Relaxed crystal structures

SrLaAgS3 (C2/m), relaxed in r2SCAN:
{"group": "C2/m", "cell": {"a": 18.028, "b": 4.102, "c": 8.428, "beta": 104.43}, "sites": [["Ag", "4i", 0.0212, 0, 0.7103], ["Sr", "4i", 0.3711, 0, 0.9304], ["La", "4i", 0.3361, 0, 0.4081], ["S", "2a", 0, 0, 0], ["S", "2d", 0, 0.5, 0.5], ["S", "4i", 0.1713, 0, 0.3522], ["S", "4i", 0.176, 0, 0.8338]]}

SrLaAgS3 (Pnma), relaxed in r2SCAN:
{"group": "Pnma", "cell": {"a": 8.325, "b": 4.223, "c": 16.359}, "sites": [["Sr", "4c", 0.083, 0.25, 0.7794], ["La", "4c", 0.2468, 0.25, 0.0378], ["Ag", "4c", 0.116, 0.25, 0.3649], ["S", "4c", 0.186, 0.25, 0.2143], ["S", "4c", 0.3866, 0.25, 0.4357], ["S", "4c", 0.0278, 0.25, 0.5907]]}

AgCdInS3 (I-42d), relaxed in r2SCAN:
{"group": "I-42d", "cell": {"a": 5.891, "c": 34.338}, "sites": [["Cd", "4a", 0, 0, 0], ["Cd", "4b", 0, 0, 0.5], ["Ag", "8c", 0, 0, 0.1673], ["In", "8c", 0, 0, 0.3344], ["S", "8d", 0.2571, 0.25, 0.125], ["S", "16e", 0.2569, 0.7589, 0.0425]]}
